Relaxed surfaces of Ge4Se3S (P-1)

Miller indices refer to the conventional cell with roughly a = 5.9 Å, b = 5.9 Å, c = 11.8 Å, alpha = 101.4°, beta = 102.2°, gamma = 100.5°. A slab's termination, or an adsorbate's site, needn't be the most stable one. Unless it was free, the lattice is the bulk crystal's, which may come from another functional.

A (001) slab (8 Ge, 2 S and 6 Se atoms), relaxed in r2SCAN+rVV10:
16
Lattice="5.8768 0 0 1.0835 5.7763 0 0 0 22.0466" pbc="T T F"
Ge 2.083 5.392 6.99
Ge 4.437 2.463 7.059
Se 1.102 2.162 7.157
Se 4.597 5.013 7.173
S 4.015 2.108 9.408
Se 1.688 5.07 9.477
Ge 1.619 2.503 9.657
Ge 5.034 5.466 9.669
Ge 1.915 0.414 12.389
Ge 5.46 3.227 12.377
S 5.396 0.808 12.638
Se 2.929 3.623 12.57
Se 2.431 0.754 14.89
Se 5.896 3.679 14.873
Ge 4.974 0.454 14.988
Ge 2.534 3.3 15.057

A (001) slab (8 Ge, 2 S and 6 Se atoms), relaxed in r2SCAN+rVV10:
16
Lattice="5.8768 0 0 1.0835 5.7763 0 0 0 22.1462" pbc="T T F"
Ge 1.917 0.431 6.985
Ge 5.476 3.227 6.993
Se 2.929 3.628 7.116
S 5.406 0.809 7.267
Se 2.426 0.754 9.457
Se 5.885 3.669 9.468
Ge 4.955 0.438 9.625
Ge 2.528 3.297 9.626
Ge 4.539 2.536 12.52
Ge 2.113 5.395 12.522
Se 1.182 2.164 12.679
Se 4.641 5.079 12.689
S 1.661 5.024 14.879
Se 4.139 2.205 15.03
Ge 1.591 2.606 15.154
Ge 5.15 5.402 15.162

A (1-12) slab (24 Ge, 6 S and 18 Se atoms), relaxed in r2SCAN+rVV10:
48
Lattice="7.5061 0 0 -3.7412 14.1672 0 0 0 22.813" pbc="T T F"
Se 0.934 2.948 6.908
S 4.71 2.912 7.092
Se -0.929 14.004 7.207
Se 2.839 14.001 7.21
Ge 4.792 5.348 7.445
Ge 0.848 5.496 7.45
Ge -0.925 10.126 8.341
Ge 2.831 10.109 8.341
Ge 2.831 2.11 8.42
Ge 6.565 2.096 8.429
Ge -2.797 12.778 8.419
Ge 0.953 12.756 8.359
Se 0.944 8.491 8.659
Se 4.714 8.479 8.654
S -0.922 5.188 9.102
Se 2.812 5.225 9.075
Se 4.688 0.068 10.408
S -2.795 14.145 10.421
Ge -0.938 7.031 10.69
Ge 2.826 7.108 10.808
Se -0.922 10.979 10.831
Se 2.831 10.98 10.827
Ge 1.016 3.298 10.941
Ge 4.635 3.288 10.953
Ge -0.992 13.411 11.872
Ge 2.896 13.422 11.86
Se 0.946 5.731 11.982
Se 4.699 5.729 11.986
Ge 4.705 9.602 12.005
Ge 0.962 9.679 12.123
Se 6.583 2.474 12.405
S 2.82 2.565 12.392
Se -2.788 11.484 13.738
S 0.947 11.522 13.711
Se -0.92 8.219 14.154
Se 2.817 8.231 14.159
Ge 0.934 0.432 14.393
Ge 4.707 0.446 14.384
Ge 2.821 3.931 14.394
Ge -0.928 3.953 14.454
Ge 0.95 6.584 14.472
Ge 4.7 6.6 14.472
Ge -0.824 11.213 15.363
Ge 2.738 11.362 15.368
Se 0.954 2.705 15.606
Se 4.691 2.708 15.603
S 2.82 13.797 15.721
Se -0.909 13.761 15.905
